Relaxed structures from a DFT study of Ca on Pt's site at the intrinsic stacking fault on (111) in Pt (Fm-3m)

They can include metastable forms and reference structures, such as a clean host or a free molecule. Learned potentials proposed many of the starting structures, and made any amorphous part.

A guest at one site (CaPt131), relaxed in r2SCAN:
132
Lattice="8.3613 -4.8274 0 0 9.6548 0 0 0 25.1164" pbc="T T T"
Pt 5.575 -3.219 2.23
Pt 1.394 -0.803 2.237
Pt 4.18 -0.804 2.234
Pt 6.969 -0.805 2.23
Pt 0.001 1.608 2.237
Pt 2.786 1.608 2.237
Pt 5.573 1.608 2.23
Pt 1.394 4.022 2.234
Pt 4.18 4.022 2.23
Pt 6.968 4.023 2.234
Pt 0 6.438 2.23
Pt 2.787 6.438 2.23
Pt 6.97 -4.019 4.509
Pt 5.562 -1.602 4.497
Pt 8.359 -1.613 4.509
Pt 1.394 0.805 4.521
Pt 4.178 0.808 4.509
Pt 6.968 0.805 4.505
Pt 2.789 3.214 4.509
Pt 5.587 3.225 4.497
Pt 1.394 5.618 4.497
Pt 4.181 5.632 4.505
Pt 0.004 8.046 4.509
Pt 2.783 8.046 4.509
Pt 6.948 -2.402 6.756
Pt 0.003 0.002 6.797
Pt 2.784 0.002 6.797
Pt 5.567 0.006 6.779
Pt 8.36 -0.009 6.779
Pt 1.394 2.41 6.797
Pt 4.2 2.425 6.756
Pt 6.976 2.417 6.779
Pt 2.788 4.819 6.779
Pt 5.581 4.833 6.779
Pt 1.394 7.218 6.756
Pt 4.172 7.244 6.779
Pt 5.576 -3.216 9.04
Pt 6.967 -0.807 9.04
Pt 5.572 1.611 9.04
Pt 4.181 4.02 9.04
Pt 0.003 6.437 9.04
Pt 2.784 6.437 9.04
Pt 8.355 -3.215 9.061
Pt 4.17 -0.799 9.061
Pt 2.793 1.613 9.061
Pt 1.394 4.011 9.061
Pt 6.978 4.029 9.061
Pt 1.394 8.843 9.061
Pt 5.562 -1.602 11.344
Pt 6.968 0.805 11.336
Pt 5.587 3.225 11.344
Pt 1.394 5.617 11.344
Pt 4.181 5.632 11.336
Pt 8.332 -1.585 11.357
Ca 1.394 0.805 11.43
Pt 4.217 0.818 11.357
Pt 2.817 3.243 11.357
Pt 8.355 3.18 11.357
Pt 6.932 5.645 11.357
Pt 2.793 8.008 11.357
Pt 5.551 -3.203 13.683
Pt 8.306 -3.186 13.726
Pt 4.149 -0.786 13.676
Pt 6.943 -0.792 13.683
Pt 2.843 1.641 13.726
Pt 5.598 1.624 13.683
Pt 1.394 3.986 13.676
Pt 4.205 4.036 13.683
Pt 7 4.041 13.676
Pt 0.001 6.409 13.683
Pt 2.786 6.409 13.683
Pt 1.394 8.786 13.726
Pt 2.8 -1.609 16.004
Pt 5.583 -1.614 15.982
Pt 1.394 0.805 15.981
Pt 4.187 0.793 16.004
Pt 6.968 0.805 15.991
Pt 0.007 3.23 16.004
Pt 2.78 3.23 16.004
Pt 5.565 3.213 15.982
Pt 8.348 3.219 16.004
Pt 1.394 5.642 15.982
Pt 4.181 5.632 15.991
Pt 6.962 5.62 16.004
Pt 4.188 -2.415 18.258
Pt 6.973 -2.416 18.26
Pt 0.001 0.001 18.263
Pt 2.786 0.001 18.263
Pt 5.579 -0.006 18.258
Pt 1.394 2.412 18.263
Pt 4.176 2.411 18.26
Pt 6.96 2.413 18.258
Pt 0.003 4.834 18.258
Pt 2.784 4.834 18.258
Pt 5.57 4.821 18.258
Pt 1.394 7.247 18.26
Pt 5.576 -3.22 20.527
Pt 1.394 -0.804 20.533
Pt 4.183 -0.806 20.53
Pt 6.97 -0.805 20.527
Pt 0 1.609 20.533
Pt 2.787 1.609 20.533
Pt 5.572 1.608 20.527
Pt 1.394 4.025 20.53
Pt 4.178 4.022 20.527
Pt 6.966 4.022 20.53
Pt 0 6.439 20.527
Pt 2.788 6.439 20.527
Pt 6.968 -4.024 22.804
Pt 2.788 -1.608 22.804
Pt 5.576 -1.61 22.801
Pt 1.394 0.805 22.809
Pt 4.18 0.804 22.804
Pt 6.968 0.805 22.799
Pt 0.001 3.218 22.804
Pt 2.786 3.218 22.804
Pt 5.573 3.217 22.801
Pt 1.394 5.634 22.801
Pt 4.181 5.632 22.799
Pt -0.001 8.046 22.804
Pt 4.181 -2.414 25.074
Pt 6.968 -2.414 25.076
Pt -0.001 0 25.081
Pt 2.788 0 25.081
Pt 5.575 0 25.074
Pt 1.394 2.414 25.081
Pt 4.18 2.413 25.076
Pt 6.967 2.413 25.074
Pt 0 4.828 25.074
Pt 2.787 4.828 25.074
Pt 5.574 4.827 25.074
Pt 1.394 7.242 25.076

A guest at one site (CaPt131), relaxed in r2SCAN:
132
Lattice="8.3613 -4.8274 0 0 9.6548 0 0 0 25.1164" pbc="T T T"
Pt 5.574 -3.218 2.227
Pt 1.397 -0.805 2.231
Pt 4.177 -0.805 2.231
Pt 6.956 -0.798 2.219
Pt 0.002 1.612 2.231
Pt 2.787 1.609 2.245
Pt 5.572 1.612 2.231
Pt 1.392 4.02 2.231
Pt 4.183 4.02 2.231
Pt 6.979 4.029 2.219
Pt 0 6.437 2.227
Pt 2.787 6.423 2.219
Pt 6.974 -4.017 4.506
Pt 5.566 -1.607 4.506
Pt 8.34 -1.597 4.482
Pt 1.396 0.806 4.521
Pt 4.179 0.806 4.521
Pt 6.962 0.81 4.506
Pt 2.787 3.216 4.521
Pt 5.596 3.231 4.482
Pt 1.392 5.624 4.506
Pt 4.183 5.624 4.506
Pt 0.008 8.048 4.506
Pt 2.787 8.021 4.482
Pt 4.18 -2.408 6.775
Pt 6.973 -2.416 6.775
Pt 0.004 0.003 6.791
Pt 2.787 -0.004 6.786
Pt 5.57 0.003 6.791
Pt 1.39 2.416 6.786
Pt 4.184 2.416 6.786
Pt 6.962 2.412 6.775
Pt 0.005 4.823 6.775
Pt 2.787 4.822 6.791
Pt 5.57 4.823 6.775
Pt 1.395 7.247 6.775
Pt 5.574 -3.218 9.038
Pt 6.978 -0.811 9.044
Pt 6.957 4.017 9.044
Pt 0 6.437 9.038
Pt 2.787 6.449 9.044
Pt 8.339 -3.225 9.057
Pt 4.197 -0.82 9.057
Ca 2.787 1.609 9.142
Pt 5.596 1.603 9.057
Pt 1.388 4.045 9.057
Pt 4.186 4.045 9.057
Pt 1.377 8.835 9.057
Pt 2.787 -1.573 11.349
Pt 0.031 3.2 11.349
Pt 5.543 3.2 11.349
Pt 5.601 -1.623 11.35
Pt 1.334 0.77 11.407
Pt 4.241 0.77 11.407
Pt 6.993 0.789 11.35
Pt 8.335 3.204 11.35
Pt 2.787 3.287 11.407
Pt 6.942 5.616 11.35
Pt 1.395 5.662 11.35
Pt 4.18 5.662 11.35
Pt 5.574 -3.218 13.69
Pt 8.353 -3.2 13.708
Pt 4.169 -0.821 13.708
Pt 6.946 -0.792 13.683
Pt 2.787 1.609 13.683
Pt 5.583 1.628 13.708
Pt 1.373 4.021 13.708
Pt 4.201 4.021 13.708
Pt 6.989 4.035 13.683
Pt 0 6.437 13.69
Pt 2.787 6.412 13.683
Pt 1.405 8.834 13.708
Pt 6.97 -4.02 15.991
Pt 5.57 -1.608 15.991
Pt 8.352 -1.604 15.999
Pt 1.397 0.806 15.991
Pt 4.178 0.806 15.991
Pt 6.965 0.807 15.991
Pt 2.787 3.215 15.991
Pt 5.583 3.224 15.999
Pt 1.392 5.628 15.991
Pt 4.182 5.628 15.991
Pt 0.004 8.046 15.991
Pt 2.787 8.035 15.999
Pt 4.18 -2.414 18.256
Pt 6.967 -2.413 18.256
Pt 0.001 0.001 18.256
Pt 2.787 0.001 18.258
Pt 5.573 0.001 18.256
Pt 1.394 2.413 18.258
Pt 4.18 2.413 18.258
Pt 6.968 2.414 18.256
Pt -0.001 4.827 18.256
Pt 2.787 4.826 18.256
Pt 5.575 4.827 18.256
Pt 1.394 7.24 18.256
Pt 5.574 -3.218 20.521
Pt 1.393 -0.803 20.527
Pt 4.181 -0.803 20.527
Pt 6.969 -0.805 20.523
Pt 0.001 1.608 20.527
Pt 2.787 1.609 20.53
Pt 5.573 1.608 20.527
Pt 1.395 4.023 20.527
Pt 4.179 4.023 20.527
Pt 6.966 4.022 20.523
Pt 0 6.437 20.521
Pt 2.787 6.438 20.523
Pt 2.787 -1.608 22.798
Pt 5.576 -1.609 22.796
Pt 1.393 0.804 22.805
Pt 4.181 0.804 22.805
Pt 6.969 0.803 22.796
Pt 0.001 3.218 22.798
Pt 2.787 3.219 22.805
Pt 5.573 3.218 22.798
Pt 8.36 3.218 22.796
Pt 1.394 5.633 22.796
Pt 4.18 5.633 22.796
Pt 6.967 5.631 22.796
Pt 4.181 -2.413 25.068
Pt 6.968 -2.415 25.068
Pt 0 0 25.074
Pt 2.787 0.001 25.077
Pt 5.574 0 25.074
Pt 1.394 2.413 25.077
Pt 4.18 2.413 25.077
Pt 6.967 2.412 25.068
Pt 0.001 4.827 25.068
Pt 2.787 4.828 25.074
Pt 5.573 4.827 25.068
Pt 1.393 7.242 25.068

A guest at one site (CaPt131), relaxed in r2SCAN:
132
Lattice="8.3613 -4.8274 0 0 9.6548 0 0 0 25.1164" pbc="T T T"
Pt 5.545 -3.201 2.202
Pt 1.392 -0.804 2.231
Pt 4.173 -0.796 2.232
Pt 6.964 -0.816 2.232
Pt 0 1.608 2.231
Pt 2.817 1.626 2.202
Pt 5.586 1.612 2.232
Pt 1.397 4.011 2.232
Pt 4.189 4.032 2.232
Pt 6.969 4.024 2.231
Pt 0 6.402 2.202
Pt 2.775 6.439 2.232
Pt 6.953 -4.014 4.487
Pt 2.778 -1.604 4.52
Pt 5.572 -1.609 4.51
Pt 1.408 0.813 4.487
Pt 4.182 0.807 4.51
Pt 6.969 0.802 4.51
Pt 0 3.208 4.52
Pt 2.79 3.218 4.51
Pt 5.583 3.223 4.52
Pt 1.392 5.63 4.51
Pt 4.179 5.634 4.51
Pt 0 8.029 4.487
Pt 4.18 -2.413 6.789
Pt 6.958 -2.398 6.789
Ca 0 0 6.787
Pt 2.805 0.001 6.789
Pt 5.574 0 6.79
Pt 1.403 2.429 6.789
Pt 4.181 2.414 6.789
Pt 6.959 2.398 6.789
Pt 0 4.826 6.789
Pt 2.787 4.827 6.79
Pt 5.556 4.828 6.789
Pt 1.402 7.225 6.789
Pt 5.582 -3.223 9.052
Pt 1.407 -0.812 9.083
Pt 4.181 -0.806 9.063
Pt 6.969 -0.803 9.063
Pt 0 1.624 9.083
Pt 2.779 1.605 9.052
Pt 5.573 1.609 9.063
Pt 1.392 4.024 9.063
Pt 4.18 4.021 9.063
Pt 6.955 4.015 9.083
Pt 0 6.446 9.052
Pt 2.789 6.437 9.063
Pt 6.972 -4.025 11.358
Pt 2.834 -1.636 11.393
Pt 5.598 -1.613 11.362
Pt 1.389 0.802 11.358
Pt 4.165 0.785 11.362
Pt 6.959 0.827 11.362
Pt 2.763 3.215 11.362
Pt 5.528 3.191 11.393
Pt 0 3.272 11.393
Pt 4.196 5.613 11.362
Pt 1.402 5.655 11.362
Pt 0 8.051 11.358
Pt 5.571 -3.216 13.691
Pt 1.392 -0.803 13.686
Pt 4.18 -0.801 13.703
Pt 6.965 -0.807 13.703
Pt 0 1.607 13.686
Pt 2.791 1.611 13.691
Pt 5.577 1.608 13.703
Pt 1.396 4.021 13.703
Pt 4.181 4.026 13.703
Pt 6.97 4.024 13.686
Pt 0 6.432 13.691
Pt 2.784 6.435 13.703
Pt 6.967 -4.022 15.986
Pt 2.782 -1.606 15.992
Pt 5.571 -1.609 15.993
Pt 1.394 0.805 15.986
Pt 4.182 0.808 15.993
Pt 6.969 0.802 15.993
Pt 0 3.212 15.992
Pt 2.791 3.218 15.993
Pt 5.579 3.221 15.992
Pt 1.392 5.629 15.993
Pt 4.179 5.635 15.993
Pt 0 8.045 15.986
Pt 4.18 -2.413 18.253
Pt 6.968 -2.415 18.254
Pt 0 0 18.25
Pt 2.786 0 18.254
Pt 5.574 0 18.254
Pt 1.393 2.412 18.254
Pt 4.181 2.414 18.253
Pt 6.969 2.415 18.254
Pt 0 4.827 18.253
Pt 2.787 4.827 18.254
Pt 5.575 4.828 18.254
Pt 1.393 7.242 18.254
Pt 5.574 -3.218 20.521
Pt 1.393 -0.804 20.524
Pt 4.18 -0.805 20.521
Pt 6.968 -0.805 20.521
Pt 0 1.609 20.524
Pt 2.788 1.61 20.521
Pt 5.574 1.61 20.521
Pt 1.393 4.023 20.521
Pt 4.181 4.023 20.521
Pt 6.968 4.023 20.524
Pt 0 6.436 20.521
Pt 2.787 6.437 20.521
Pt 6.968 -4.023 22.796
Pt 2.787 -1.609 22.796
Pt 5.575 -1.609 22.793
Pt 1.393 0.805 22.796
Pt 4.181 0.804 22.793
Pt 6.967 0.805 22.793
Pt 0 3.218 22.796
Pt 2.787 3.219 22.793
Pt 5.574 3.218 22.796
Pt 1.394 5.632 22.793
Pt 4.181 5.631 22.793
Pt 0 8.046 22.796
Pt 4.167 -2.406 25.06
Pt 6.964 -2.417 25.068
Pt 0 0 25.074
Pt 2.786 0.005 25.068
Pt 5.574 0 25.07
Pt 1.397 2.41 25.068
Pt 4.194 2.422 25.06
Pt 6.972 2.412 25.068
Pt 0 4.811 25.06
Pt 2.787 4.827 25.07
Pt 5.575 4.832 25.068
Pt 1.389 7.24 25.068

A guest at one site (CaPt131), relaxed in r2SCAN:
132
Lattice="8.3613 -4.8274 0 0 9.6548 0 0 0 25.1164" pbc="T T T"
Pt 5.574 -3.218 2.238
Pt 8.341 -3.218 2.238
Pt 4.191 -0.822 2.238
Pt 6.968 -0.805 2.238
Ca 2.787 1.609 2.239
Pt 5.595 1.609 2.238
Pt 1.383 4.04 2.238
Pt 4.191 4.04 2.238
Pt 6.968 4.023 2.238
Pt 0 6.437 2.238
Pt 2.787 6.436 2.238
Pt 1.383 8.833 2.238
Pt 2.787 -1.6 4.512
Pt 5.576 -1.609 4.522
Pt 1.379 0.796 4.544
Pt 4.195 0.796 4.544
Pt 6.969 0.803 4.522
Pt 0.008 3.213 4.512
Pt 2.787 3.235 4.544
Pt 5.566 3.213 4.512
Pt 8.359 3.218 4.522
Pt 1.394 5.634 4.522
Pt 4.18 5.634 4.522
Pt 6.967 5.63 4.522
Pt 4.184 -2.402 6.795
Pt 6.976 -2.423 6.795
Pt 2.787 0.002 6.797
Pt 5.603 -0.016 6.825
Pt 1.395 2.413 6.797
Pt 4.179 2.413 6.797
Pt 6.96 2.405 6.795
Pt 0.012 4.825 6.795
Pt 5.562 4.825 6.795
Pt 8.333 4.811 6.825
Pt 2.787 4.86 6.825
Pt 1.39 7.252 6.795
Pt 5.574 -3.218 9.063
Pt 1.389 -0.801 9.066
Pt 4.185 -0.801 9.066
Pt 6.984 -0.814 9.074
Pt 0.001 1.604 9.066
Pt 2.787 1.609 9.063
Pt 5.573 1.604 9.066
Pt 1.399 4.025 9.066
Pt 4.175 4.025 9.066
Pt 6.952 4.014 9.074
Pt 0 6.437 9.063
Pt 2.787 6.455 9.074
Pt 6.968 -4.022 11.362
Pt 5.574 -1.609 11.362
Pt 8.36 -1.608 11.36
Pt 1.394 0.805 11.362
Pt 4.181 0.805 11.362
Pt 6.968 0.805 11.362
Pt 2.787 3.218 11.362
Pt 5.575 3.219 11.36
Pt 1.393 5.632 11.362
Pt 4.181 5.632 11.362
Pt 0 8.045 11.362
Pt 2.787 8.044 11.36
Pt 5.574 -3.218 13.687
Pt 1.395 -0.804 13.687
Pt 4.18 -0.804 13.687
Pt 6.966 -0.804 13.687
Pt 0.001 1.61 13.687
Pt 2.787 1.609 13.689
Pt 5.573 1.61 13.687
Pt 1.393 4.022 13.687
Pt 4.181 4.022 13.687
Pt 6.969 4.024 13.687
Pt 0 6.437 13.687
Pt 2.787 6.435 13.687
Pt 6.969 -4.022 15.981
Pt 5.573 -1.609 15.981
Pt 8.36 -1.609 15.982
Pt 1.394 0.805 15.985
Pt 4.18 0.805 15.985
Pt 6.967 0.805 15.981
Pt 2.787 3.218 15.985
Pt 5.575 3.219 15.982
Pt 1.393 5.631 15.981
Pt 4.181 5.631 15.981
Pt 0.001 8.046 15.981
Pt 2.787 8.044 15.982
Pt 4.181 -2.414 18.243
Pt 6.968 -2.414 18.243
Pt 0 0 18.246
Pt 2.787 0 18.246
Pt 5.574 0 18.246
Pt 1.394 2.414 18.246
Pt 4.18 2.414 18.246
Pt 6.968 2.413 18.243
Pt 0 4.828 18.243
Pt 2.787 4.828 18.246
Pt 5.574 4.828 18.243
Pt 1.393 7.241 18.243
Pt 5.574 -3.218 20.516
Pt 1.398 -0.805 20.514
Pt 4.176 -0.805 20.514
Pt 6.955 -0.797 20.506
Pt 0.002 1.613 20.514
Pt 2.787 1.609 20.52
Pt 5.573 1.613 20.514
Pt 1.391 4.019 20.514
Pt 4.184 4.019 20.514
Pt 6.981 4.03 20.506
Pt 0 6.437 20.516
Pt 2.787 6.421 20.506
Pt 6.975 -4.015 22.795
Pt 5.563 -1.607 22.795
Pt 8.334 -1.593 22.765
Pt 1.395 0.805 22.795
Pt 4.179 0.805 22.795
Pt 6.96 0.813 22.795
Pt 2.787 3.217 22.795
Pt 5.602 3.234 22.765
Pt 1.39 5.621 22.795
Pt 4.184 5.621 22.795
Pt 0.011 8.048 22.795
Pt 2.787 8.014 22.765
Pt 6.967 -2.412 25.071
Pt 0.009 0.005 25.081
Pt 2.787 -0.017 25.052
Pt 5.566 0.005 25.081
Pt 8.359 0 25.071
Pt 1.379 2.422 25.052
Pt 4.196 2.422 25.052
Pt 6.969 2.415 25.071
Pt 2.787 4.817 25.081
Pt 5.576 4.828 25.071
Pt 1.394 7.239 25.071
Pt 4.18 7.239 25.071

A guest at one site (CaPt131), relaxed in r2SCAN:
132
Lattice="8.3613 -4.8274 0 0 9.6548 0 0 0 25.1164" pbc="T T T"
Pt 5.583 -3.223 2.235
Pt 4.182 -0.806 2.245
Pt 6.969 -0.803 2.245
Pt 2.778 1.604 2.235
Pt 5.572 1.609 2.245
Pt 1.393 4.025 2.245
Pt 4.18 4.021 2.245
Pt 0 6.447 2.235
Pt 2.789 6.436 2.245
Pt 1.408 -0.813 2.266
Pt 0 1.626 2.266
Pt 6.953 4.014 2.266
Pt 6.969 -4.024 4.523
Pt 5.585 -1.611 4.523
Pt 1.392 0.804 4.523
Pt 4.173 0.796 4.523
Pt 6.964 0.815 4.523
Pt 2.776 3.216 4.523
Pt 1.397 5.642 4.523
Pt 4.188 5.624 4.523
Pt 0 8.047 4.523
Pt 2.814 -1.625 4.553
Pt 0 3.25 4.553
Pt 5.547 3.203 4.553
Pt 4.195 -2.422 6.807
Pt 6.973 -2.412 6.799
Pt 0 0 6.794
Pt 2.786 -0.005 6.799
Pt 5.574 0 6.797
Pt 1.389 2.415 6.799
Pt 4.166 2.405 6.807
Pt 6.964 2.417 6.799
Pt 0 4.844 6.807
Pt 2.787 4.827 6.797
Pt 5.575 4.822 6.799
Pt 1.397 7.245 6.799
Pt 5.576 -3.219 9.061
Pt 1.394 -0.805 9.062
Pt 4.181 -0.805 9.063
Pt 6.968 -0.804 9.063
Pt 0 1.609 9.062
Pt 2.786 1.608 9.061
Pt 5.574 1.609 9.063
Pt 1.394 4.023 9.063
Pt 4.18 4.023 9.063
Pt 6.968 4.023 9.062
Pt 0 6.438 9.061
Pt 2.787 6.436 9.063
Pt 6.968 -4.023 11.355
Pt 2.788 -1.61 11.359
Pt 5.575 -1.609 11.357
Pt 1.393 0.804 11.355
Pt 4.18 0.804 11.357
Pt 6.967 0.805 11.357
Pt 0 3.22 11.359
Pt 2.786 3.218 11.357
Pt 5.573 3.218 11.359
Pt 1.394 5.633 11.357
Pt 4.181 5.631 11.357
Pt 0 8.046 11.355
Pt 5.573 -3.218 13.681
Pt 1.393 -0.804 13.685
Pt 4.18 -0.804 13.683
Pt 6.967 -0.805 13.683
Pt 0 1.609 13.685
Pt 2.788 1.61 13.681
Pt 5.575 1.609 13.683
Pt 1.394 4.022 13.683
Pt 4.181 4.023 13.683
Pt 6.968 4.023 13.685
Pt 0 6.435 13.681
Pt 2.786 6.437 13.683
Pt 6.968 -4.023 15.978
Pt 2.786 -1.608 15.979
Pt 5.574 -1.609 15.977
Pt 1.394 0.805 15.978
Pt 4.181 0.805 15.977
Pt 6.968 0.804 15.977
Pt 0 3.217 15.979
Pt 2.787 3.219 15.977
Pt 5.576 3.219 15.979
Pt 1.394 5.632 15.977
Pt 4.18 5.632 15.977
Pt 0 8.045 15.978
Pt 4.166 -2.405 18.233
Pt 6.964 -2.417 18.241
Pt 0 0 18.246
Pt 2.786 0.005 18.241
Pt 5.574 0 18.243
Pt 1.397 2.41 18.241
Pt 4.195 2.422 18.233
Pt 6.973 2.412 18.241
Pt 0 4.811 18.233
Pt 2.787 4.827 18.243
Pt 5.575 4.832 18.241
Pt 1.389 7.24 18.241
Pt 5.547 -3.203 20.487
Pt 1.392 -0.804 20.517
Pt 4.173 -0.796 20.517
Pt 6.964 -0.815 20.517
Pt 0 1.608 20.517
Pt 2.814 1.625 20.487
Pt 5.585 1.611 20.517
Pt 1.397 4.012 20.517
Pt 4.188 4.031 20.517
Pt 6.969 4.024 20.517
Pt 0 6.405 20.487
Pt 2.776 6.439 20.517
Pt 6.953 -4.014 22.774
Pt 2.778 -1.604 22.805
Pt 5.572 -1.609 22.795
Pt 1.408 0.813 22.774
Pt 4.182 0.806 22.795
Pt 6.969 0.803 22.795
Pt 0 3.208 22.805
Pt 2.789 3.218 22.795
Pt 5.583 3.223 22.805
Pt 1.393 5.63 22.795
Pt 4.18 5.634 22.795
Pt 0 8.029 22.774
Pt 4.181 -2.414 25.078
Pt 6.958 -2.396 25.078
Ca 0 0 25.078
Pt 2.807 0 25.078
Pt 5.574 0 25.078
Pt 1.404 2.431 25.078
Pt 4.181 2.414 25.078
Pt 6.958 2.396 25.078
Pt 0 4.827 25.078
Pt 2.787 4.827 25.078
Pt 5.554 4.827 25.078
Pt 1.404 7.223 25.078
